Relaxed surfaces of Hf2CaLuN4 (Imma)

Miller indices refer to the conventional cell with roughly a = 6.6 Å, b = 6.6 Å, c = 9.3 Å. A slab's termination, or an adsorbate's site, needn't be the most stable one. Unless it was free, the lattice is the bulk crystal's, which may come from another functional.

A (110) slab (6 Ca, 12 Hf, 6 Lu and 24 N atoms), relaxed in r2SCAN:
48
Lattice="6.5721 0 0 0.0063 6.5721 0 0 0 27.061" pbc="T T F"
Ca 0.035 0.035 7.547
N 4.817 4.93 7.653
N 1.807 1.712 7.789
N 4.856 1.708 7.828
Lu 0.035 3.331 7.773
N 1.811 4.935 7.769
Hf 3.332 0.019 7.891
Hf 3.33 3.332 7.875
N 3.304 3.233 9.933
N 3.307 0.13 9.966
N 0.073 3.233 10.026
N 0.075 0.165 10.107
Hf 1.659 1.681 10.066
Hf 5.031 1.676 10.074
Lu 1.653 4.987 10.089
Ca 5.003 4.982 10.085
N 1.606 1.679 12.253
N 5.081 1.681 12.31
Hf 0.066 0.066 12.392
Lu 3.35 0.06 12.392
Ca 3.354 3.349 12.373
Hf 0.069 3.359 12.403
N 1.628 5.021 12.416
N 5.104 5.024 12.473
N 0.059 3.455 14.645
N 0.06 6.55 14.588
Ca 1.73 1.727 14.688
Lu 5.019 1.727 14.669
Hf 1.724 5.012 14.658
Hf 5.017 5.012 14.669
N 3.402 3.474 14.808
N 3.403 6.57 14.751
Hf 3.402 0.048 16.987
Ca 0.096 0.079 16.976
Lu 0.093 3.429 16.972
Hf 3.4 3.421 16.995
N 1.849 5.007 17.035
N 4.917 5.002 16.954
N 1.847 1.777 17.128
N 4.949 1.771 17.095
N 3.369 0.224 19.233
Hf 5.06 1.745 19.17
Hf 1.747 1.75 19.186
N 0.146 3.272 19.292
N 3.369 3.272 19.272
Lu 1.751 5.046 19.288
N 0.148 0.265 19.408
Ca 5.048 5.042 19.514

A (001) slab (6 Ca, 12 Hf, 6 Lu and 24 N atoms), relaxed in r2SCAN with the first 16 atoms held:
48
Lattice="6.5421 0 0 0 6.6082 0 0 0 26.9966" pbc="T T F"
N 3.338 3.304 12.265
N 6.475 3.304 12.265
N 3.338 0 12.435
N 6.475 0 12.435
Lu 1.636 1.652 12.35
Hf 4.907 1.652 12.35
Lu 1.636 4.956 12.35
Hf 4.907 4.956 12.35
N 4.907 1.511 14.614
N 4.907 5.097 14.614
Hf 0 0 14.673
Hf 3.271 0 14.673
N 1.636 1.511 14.732
Ca 0 3.304 14.673
Ca 3.271 3.304 14.673
N 1.636 5.097 14.732
N 0.099 0 7.653
N 3.172 0 7.653
Lu 4.907 1.647 7.747
Lu 4.907 4.961 7.747
N 0.079 3.304 7.76
N 3.192 3.304 7.76
Hf 1.636 1.636 7.861
Hf 1.636 4.972 7.861
N 1.636 1.778 9.932
N 1.636 4.83 9.932
N 4.907 1.793 10.019
N 4.907 4.815 10.019
Ca 3.292 0 10.067
Ca 6.521 0 10.067
Hf 3.299 3.304 10.05
Hf 6.515 3.304 10.05
N 0.075 0 16.954
N 3.196 0 16.954
Hf 1.636 1.602 16.99
Lu 4.907 1.615 16.972
Hf 1.636 5.006 16.99
Lu 4.907 4.993 16.972
N 0.059 3.304 17.089
N 3.212 3.304 17.089
N 1.636 1.815 19.192
Hf 3.282 3.304 19.158
Hf 6.531 3.304 19.158
N 1.636 4.794 19.192
N 4.907 1.834 19.274
N 4.907 4.775 19.274
Ca 3.274 0 19.459
Ca 6.539 0 19.459
